Relaxed crystal structures

Ag2Nb4O11 (R3c), relaxed in r2SCAN:
{"group": "R3c", "cell": {"a": 6.208, "c": 37.246}, "sites": [["Ag", "6a", 0, 0, 0.174], ["Ag", "6a", 0, 0, 0.3324], ["Nb", "6a", 0, 0, 0.0053], ["Nb", "18b", 0.3663, 0.0038, 0.2529], ["O", "18b", 0.25, 0.2788, 0.0306], ["O", "18b", 0.7584, 0.7228, 0.969], ["O", "18b", 0.7509, -0.0013, 0.2507], ["O", "6a", 0, 0, 0.092], ["O", "6a", 0, 0, 0.9061]]}

Na2Nb4O11 (R3c), relaxed in r2SCAN:
{"group": "R3c", "cell": {"a": 6.218, "c": 36.811}, "sites": [["Na", "6a", 0, 0, 0.168], ["Na", "6a", 0, 0, 0.3367], ["Nb", "6a", 0, 0, 0.0047], ["Nb", "18b", 0.3646, 0.0029, 0.2527], ["O", "18b", 0.2486, 0.2785, 0.0312], ["O", "18b", 0.7553, 0.7223, 0.9699], ["O", "18b", 0.7522, -0.001, 0.251], ["O", "6a", 0, 0, 0.0941], ["O", "6a", 0, 0, 0.9064]]}

Li2Nb4O11 (R3c), relaxed in r2SCAN:
{"group": "R3c", "cell": {"a": 6.232, "c": 36.624}, "sites": [["Li", "6a", 0, 0, 0.156], ["Li", "6a", 0, 0, 0.3619], ["Nb", "6a", 0, 0, 0.0064], ["Nb", "18b", 0.3566, -0.0022, 0.2578], ["O", "18b", 0.2291, 0.2873, 0.0403], ["O", "18b", 0.7721, 0.7118, 0.9782], ["O", "18b", 0.7578, 0.0005, 0.2589], ["O", "6a", 0, 0, 0.1024], ["O", "6a", 0, 0, 0.9161]]}

Na2Nb4O11 (Cmm2), relaxed in r2SCAN:
{"group": "Cmm2", "cell": {"a": 3.849, "b": 29.166, "c": 3.96}, "sites": [["Na", "4e", 0, 0.3719, 0.57], ["Nb", "4e", 0, 0.065, 0.075], ["Nb", "4e", 0, 0.2029, 0.0708], ["O", "2a", 0, 0, 0.0461], ["O", "4e", 0, 0.0734, 0.537], ["O", "4e", 0, 0.425, 1.0322], ["O", "4e", 0, 0.1401, 1.0308], ["O", "4e", 0, 0.2033, 0.5348], ["O", "4e", 0, 0.2802, 0.0322]]}

Ag2Nb4O11 (Cmm2), relaxed in r2SCAN:
{"group": "Cmm2", "cell": {"a": 3.845, "b": 29.292, "c": 3.976}, "sites": [["Ag", "4e", 0, 0.366, 0.57], ["Nb", "4e", 0, 0.0647, 0.0807], ["Nb", "4e", 0, 0.2028, 0.0852], ["O", "2a", 0, 0, 0.052], ["O", "4e", 0, 0.0721, 0.5404], ["O", "4e", 0, 0.426, 0.029], ["O", "4e", 0, 0.1402, 0.0434], ["O", "4e", 0, 0.2036, 0.5489], ["O", "4e", 0, 0.2795, 0.0474]]}

Na2Nb4O11 (Cm), relaxed in r2SCAN:
{"group": "Cm", "cell": {"a": 29.118, "b": 3.863, "c": 3.957, "beta": 89.6}, "sites": [["Na", "2a", 0.572, 0, 0.54], ["Na", "2a", 0.7119, 0, 0.5467], ["Nb", "2a", -0.0021, 0, 0.048], ["Nb", "2a", 0.1367, 0, 0.032], ["Nb", "2a", 0.2747, 0, 0.0471], ["Nb", "2a", 0.4048, 0, 0.0629], ["O", "2a", 0.0611, 0, 0.0039], ["O", "2a", 0.2001, 0, 0.0079], ["O", "2a", 0.3401, 0, 0.0162], ["O", "2a", 0.9984, 0, 0.5124], ["O", "2a", 0.1299, 0, 0.5066], ["O", "2a", 0.2659, 0, 0.5097], ["O", "2a", 0.4068, 0, 0.5153], ["O", "2a", 0.4812, 0, 0.0119], ["O", "2a", 0.6276, 0, -0.0046], ["O", "2a", 0.7662, 0, 0.0043], ["O", "2a", 0.9219, 0, 0.016]]}

Na2Nb4O11 (C2), relaxed in r2SCAN:
{"group": "C2", "cell": {"a": 7.68, "b": 7.88, "c": 14.497, "beta": 97.1}, "sites": [["Na", "4c", 0.2459, 0.275, 0.0012], ["Na", "4c", 0.318, 0.2698, 0.2681], ["Nb", "4c", 0.029, 0.0251, 0.1368], ["Nb", "4c", 0.0368, 0.524, 0.1348], ["Nb", "4c", 0.1036, 0.0211, 0.4045], ["Nb", "4c", 0.1006, 0.5222, 0.4056], ["O", "2a", 0, 0.0238, 0], ["O", "2a", 0, 0.4774, 0], ["O", "4c", -0.0087, 0.2527, 0.1441], ["O", "4c", 0.0727, 0.7522, 0.121], ["O", "4c", 0.2845, 0.0504, 0.1398], ["O", "4c", 0.2839, 0.4524, 0.1381], ["O", "4c", 0.0638, -0.0182, 0.277], ["O", "4c", 0.0703, 0.5166, 0.2762], ["O", "4c", 0.1337, 0.2505, 0.396], ["O", "4c", 0.0804, 0.7506, 0.4139], ["O", "4c", 0.3608, -0.0194, 0.4408], ["O", "4c", 0.3619, 0.5222, 0.4404]]}

K2Nb4O11 (Cm), relaxed in r2SCAN:
{"group": "Cm", "cell": {"a": 31.245, "b": 3.929, "c": 3.948, "beta": 90.14}, "sites": [["K", "2a", 0.5, 0, 0.53], ["K", "2a", 0.2365, 0, 0.4565], ["Nb", "2a", 0.0635, 0, 0.0477], ["Nb", "2a", 0.9356, 0, 0.0459], ["Nb", "2a", 0.6489, 0, -0.0565], ["Nb", "2a", 0.3501, 0, -0.0628], ["O", "2a", 0.0007, 0, 0.008], ["O", "2a", 0.0611, 0, 0.5078], ["O", "2a", 0.9402, 0, 0.5051], ["O", "2a", 0.5705, 0, -0.0003], ["O", "2a", 0.4314, 0, -0.0031], ["O", "2a", 0.1297, 0, -0.0124], ["O", "2a", 0.8714, 0, -0.0158], ["O", "2a", 0.6429, 0, 0.4762], ["O", "2a", 0.3583, 0, 0.4721], ["O", "2a", 0.7053, 0, -0.0294], ["O", "2a", 0.2943, 0, -0.0416]]}

Na2Nb4O11 (Cmm2), relaxed in r2SCAN:
{"group": "Cmm2", "cell": {"a": 3.848, "b": 29.12, "c": 7.892}, "sites": [["Na", "4e", 0, 0.3695, 0.285], ["Na", "4e", 0, 0.3741, 0.7768], ["Nb", "4e", 0, 0.0653, 0.0357], ["Nb", "4e", 0, 0.0646, 0.532], ["Nb", "4e", 0, 0.2024, 0.0305], ["Nb", "4e", 0, 0.2031, 0.5339], ["O", "2a", 0, 0, 0.0407], ["O", "2a", 0, 0, 0.4983], ["O", "4e", 0, 0.0784, 0.2651], ["O", "4e", 0, 0.0678, 0.7652], ["O", "4e", 0, 0.4252, 0.0128], ["O", "4e", 0, 0.4248, 0.5124], ["O", "4e", 0, 0.1401, 0.9913], ["O", "4e", 0, 0.14, 0.5346], ["O", "4e", 0, 0.1975, 0.2642], ["O", "4e", 0, 0.2085, 0.7649], ["O", "4e", 0, 0.2801, 0.0208], ["O", "4e", 0, 0.2805, 0.5063]]}

Na2Nb4O11 (Cmm2), relaxed in LDA:
{"group": "Cmm2", "cell": {"a": 3.827, "b": 28.87, "c": 3.887}, "sites": [["Na", "4e", 0, 0.3725, 0.57], ["Nb", "4e", 0, 0.0654, 0.0744], ["Nb", "4e", 0, 0.2033, 0.0721], ["O", "2a", 0, 0, 0.0557], ["O", "4e", 0, 0.074, 0.5533], ["O", "4e", 0, 0.4245, 0.0472], ["O", "4e", 0, 0.1399, 0.0489], ["O", "4e", 0, 0.204, 0.5531], ["O", "4e", 0, 0.28, 0.0491]]}

Na2Nb4O11 (P1), relaxed in r2SCAN:
{"group": "P1", "cell": {"a": 5.515, "b": 5.509, "c": 14.5, "alpha": 95.46, "beta": 95.49, "gamma": 91.75}, "sites": [["Na", "1a", 0.047, 0.587, 0.268], ["Na", "1a", 0.911, 0.4526, 0.7333], ["Na", "1a", 0.9878, 0.4961, 0.0005], ["Na", "1a", 0.4722, 0.0284, 0.0005], ["Nb", "1a", 0.0107, 0.0476, 0.1357], ["Nb", "1a", 0.9425, 0.9785, 0.8648], ["Nb", "1a", 0.5153, 0.5558, 0.1368], ["Nb", "1a", 0.4457, 0.4875, 0.8648], ["Nb", "1a", 0.0935, 0.1161, 0.4057], ["Nb", "1a", 0.8913, 0.9153, 0.596], ["Nb", "1a", 0.5908, 0.6154, 0.405], ["Nb", "1a", 0.3901, 0.413, 0.5952], ["O", "1a", 1.0314, 0.0292, 0.0003], ["O", "1a", 0.4809, 0.4761, 0.0006], ["O", "1a", 0.7456, 0.2386, 0.131], ["O", "1a", 0.6792, 0.1719, 0.8677], ["O", "1a", 0.3344, 0.8281, 0.1336], ["O", "1a", 0.2668, 0.7612, 0.8696], ["O", "1a", 0.2444, 0.3388, 0.1508], ["O", "1a", 0.1675, 0.2615, 0.85], ["O", "1a", 0.8377, 0.7341, 0.1289], ["O", "1a", 0.7711, 0.6684, 0.8722], ["O", "1a", 0.0651, 0.0519, 0.2768], ["O", "1a", 0.9326, 0.8984, 0.7244], ["O", "1a", 0.6097, 0.5741, 0.2767], ["O", "1a", 0.4575, 0.4423, 0.724], ["O", "1a", 0.8892, 0.3681, 0.4093], ["O", "1a", 0.6953, 0.1743, 0.6], ["O", "1a", 0.3313, 0.8106, 0.4004], ["O", "1a", 0.1379, 0.6168, 0.5918], ["O", "1a", 0.3906, 0.3343, 0.4399], ["O", "1a", 0.172, 0.1155, 0.561], ["O", "1a", 0.8537, 0.8717, 0.4421], ["O", "1a", 0.6344, 0.6527, 0.5587]]}

Ag2Nb4O11 (Cmm2), relaxed in HSE06:
{"group": "Cmm2", "cell": {"a": 3.836, "b": 29.191, "c": 3.981}, "sites": [["Ag", "4e", 0, 0.3666, 0.57], ["Nb", "4e", 0, 0.0645, 0.082], ["Nb", "4e", 0, 0.2029, 0.0872], ["O", "2a", 0, 0, 0.0505], ["O", "4e", 0, 0.0714, 0.5361], ["O", "4e", 0, 0.4265, 0.0281], ["O", "4e", 0, 0.1405, 0.0405], ["O", "4e", 0, 0.2036, 0.5436], ["O", "4e", 0, 0.2794, 0.0449]]}

Rb2V4O11 (P2), relaxed in r2SCAN:
{"group": "P2", "cell": {"a": 5.449, "b": 5.117, "c": 9.776, "beta": 90.53}, "sites": [["Rb", "1a", 0, 0.5138, 0], ["Rb", "1d", 0.5, 0.52, 0.5], ["V", "2e", -0.0487, -0.0063, 0.3318], ["V", "2e", 0.4566, 0.0409, 0.139], ["O", "1b", 0, 0.8659, 0.5], ["O", "2e", 0.9559, 0.3074, 0.3399], ["O", "2e", 0.4452, 0.3461, 0.1719], ["O", "2e", 0.7156, 1.0028, 0.0217], ["O", "2e", 0.1872, 0.8869, 0.2283], ["O", "2e", 0.6611, 0.8948, 0.2785]]}

Cs2V4O11 (Pmm2), relaxed in r2SCAN:
{"group": "Pmm2", "cell": {"a": 5.513, "b": 9.884, "c": 5.399}, "sites": [["Cs", "1a", 0, 0, 0], ["Cs", "1d", 0.5, 0.5, 0.0089], ["V", "2g", 0, 0.3314, 0.477], ["V", "2h", 0.5, 0.1399, 0.5264], ["O", "1b", 0, 0.5, 0.356], ["O", "2e", 0.2845, 0, 0.4949], ["O", "2g", 0, 0.338, 0.7742], ["O", "2h", 0.5, 0.1768, 0.8142], ["O", "4i", 0.2626, 0.2523, 0.3756]]}
